Relaxed structures: I4/mmm La2O2Te(103) on Fm-3m RbH(110)

2 cells of La2O2Te(103) on 3 of RbH(110), with [010] along [1-10]; the film is strained by +2.5% and −0.5% in the plane and −0.5% along its normal. The learned potential PET-MAD placed the film on the substrate, for up to three pairs of terminations. DFT then relaxed up to 6 Å on each side of the interface, with the rest of the substrate held and the rest of the film rigid, and the same atoms of each slab alone.

The interface (27 H, 28 La, 28 O, 27 Rb and 14 Te atoms), relaxed in r2SCAN+rVV10:
124
Lattice="4.2148 0 0 0 17.882 0 0 0 51.2" pbc="T T F"
Rb 4.213 -0.001 6.65
Rb 4.213 5.96 6.65
Rb 4.213 11.921 6.65
H 0.003 2.979 6.824
H 0.003 8.94 6.824
H 0.003 14.9 6.824
H 2.1 5.958 8.629
H 2.1 11.918 8.629
H 2.1 17.879 8.629
Rb 2.116 2.987 8.745
Rb 2.116 8.947 8.745
Rb 2.116 14.908 8.745
Rb 4.199 -0.001 10.825
Rb 4.199 5.96 10.825
Rb 4.199 11.921 10.825
H 4.214 2.976 10.899
H 4.214 8.937 10.899
H 4.214 14.897 10.899
H 2.107 0 12.94
Rb 2.107 2.98 12.94
H 2.107 5.961 12.94
Rb 2.107 8.941 12.94
H 2.107 11.921 12.94
Rb 2.107 14.902 12.94
Rb 0 0 15.047
H 0 2.98 15.047
Rb 0 5.961 15.047
H 0 8.941 15.047
Rb 0 11.921 15.047
H 0 14.902 15.047
H 2.107 0 17.155
Rb 2.107 2.98 17.155
H 2.107 5.961 17.155
Rb 2.107 8.941 17.155
H 2.107 11.921 17.155
Rb 2.107 14.902 17.155
Rb 0.005 11.985 19.085
Rb 0.007 17.843 19.21
H 0.004 2.988 19.325
Rb 0.003 5.922 19.257
H 0.009 14.907 19.289
H 0.004 8.92 19.365
H 2.117 11.984 20.961
H 2.121 17.769 21.199
H 2.116 6.012 21.397
Rb 2.112 9.094 21.395
Rb 2.114 2.765 21.521
Rb 2.129 14.852 21.508
Rb 0.02 12.095 22.959
Rb 0.012 5.927 23.249
Rb 0.02 17.547 23.212
H 0.007 2.515 23.505
H 0.028 14.783 23.483
H 2.131 10.485 23.701
O 2.141 13.347 25.26
O 0.037 4.705 25.658
La 0.033 14.253 25.907
La 2.141 11.127 26.035
La 0.035 2.394 26.095
Te 0.035 8.262 26.134
Te 2.136 17.358 26.101
La 2.141 5.449 26.525
O 0.034 12.022 26.728
O 2.143 3.174 26.902
O 0.035 1.736 28.403
O 2.142 10.709 28.393
La 2.143 8.468 29.046
Te 2.143 14.432 29
La 0.036 17.301 28.981
La 0.035 11.573 29.121
La 2.143 2.51 29.225
Te 0.036 5.492 29.191
O 2.143 0.268 29.83
O 0.035 9.29 29.843
O 2.143 7.844 31.338
O 0.036 16.785 31.338
La 2.142 5.583 32.007
La 0.035 14.524 32.007
Te 0.036 2.662 32.07
La 0.036 8.686 32.139
Te 2.144 11.603 32.07
La 2.143 17.627 32.139
O 0.034 6.421 32.811
O 2.142 15.362 32.811
O 2.143 5.035 34.314
O 0.036 13.976 34.314
La 2.142 2.774 34.984
Te 2.144 8.794 35.047
La 0.035 11.715 34.984
Te 0.036 17.735 35.047
La 0.036 5.877 35.115
La 2.143 14.818 35.115
O 0.034 3.612 35.788
O 2.142 12.553 35.788
O 2.143 2.226 37.291
O 0.036 11.167 37.291
Te 2.144 5.985 38.023
La 0.035 8.906 37.96
Te 0.036 14.926 38.023
La 2.142 17.847 37.96
La 0.036 3.068 38.092
La 2.143 12.009 38.092
O 0.034 0.803 38.764
O 2.142 9.744 38.764
O 0.035 8.374 40.248
O 2.142 17.316 40.248
La 0.032 6.128 40.87
La 2.14 15.069 40.87
Te 2.144 3.191 41.018
Te 0.036 12.132 41.018
La 0.033 0.311 41.086
La 2.14 9.252 41.086
O 2.14 6.942 41.68
O 0.033 15.883 41.68
O 0.033 5.625 43.213
O 2.141 14.567 43.213
Te 2.133 0.356 43.944
La 0.024 3.412 43.915
La 2.139 6.506 43.934
Te 0.026 9.297 43.944
La 2.131 12.353 43.915
La 0.032 15.447 43.934
O 2.142 4.249 44.583
O 0.034 13.19 44.583

The strained slab of I4/mmm La2O2Te(103) alone (28 La, 28 O and 14 Te atoms), relaxed in r2SCAN+rVV10:
70
Lattice="4.2148 0 0 0 17.882 0 0 0 33.6" pbc="T T F"
O 0.045 4.508 7.233
O 2.152 13.449 7.233
La 0.045 2.257 7.907
La 2.152 5.358 7.907
Te 0.044 8.393 7.891
La 2.151 11.198 7.907
La 0.041 14.299 7.908
Te 2.151 17.334 7.891
O 2.152 3.139 8.617
O 0.044 12.08 8.617
O 0.045 1.809 10.165
O 2.152 10.75 10.165
Te 0.045 5.534 10.822
La 2.152 8.437 10.759
Te 2.153 14.475 10.822
La 0.045 17.379 10.759
La 2.152 2.627 10.972
La 0.044 11.568 10.972
O 2.152 0.365 11.602
O 0.045 9.306 11.602
O 2.152 7.915 13.092
O 0.045 16.856 13.092
Te 0.045 2.732 13.824
La 2.151 5.653 13.761
Te 2.153 11.673 13.824
La 0.044 14.594 13.761
La 0.045 8.757 13.892
La 2.152 17.698 13.892
O 0.043 6.491 14.565
O 2.151 15.432 14.565
O 2.152 5.106 16.068
O 0.045 14.047 16.068
La 2.151 2.844 16.738
La 0.044 11.785 16.738
Te 2.153 8.864 16.801
Te 0.045 17.805 16.801
La 0.045 5.948 16.869
La 2.152 14.889 16.869
O 0.043 3.682 17.542
O 2.151 12.623 17.542
O 2.152 2.297 19.045
O 0.045 11.238 19.045
La 2.151 0.035 19.714
La 0.044 8.976 19.714
La 0.045 3.139 19.845
Te 2.153 6.055 19.777
La 2.152 12.08 19.845
Te 0.045 14.996 19.777
O 0.043 0.874 20.518
O 2.151 9.815 20.518
O 0.044 8.445 22.002
O 2.151 17.386 22.002
La 0.041 6.198 22.623
La 2.149 15.139 22.623
La 0.042 0.381 22.84
Te 2.153 3.262 22.772
La 2.15 9.322 22.84
Te 0.045 12.203 22.772
O 2.15 7.012 23.434
O 0.042 15.953 23.434
O 0.042 5.696 24.966
O 2.15 14.637 24.966
Te 2.142 0.426 25.698
La 0.033 3.482 25.669
La 2.148 6.576 25.688
Te 0.035 9.367 25.698
La 2.14 12.424 25.669
La 0.041 15.517 25.688
O 2.151 4.32 26.337
O 0.043 13.261 26.337
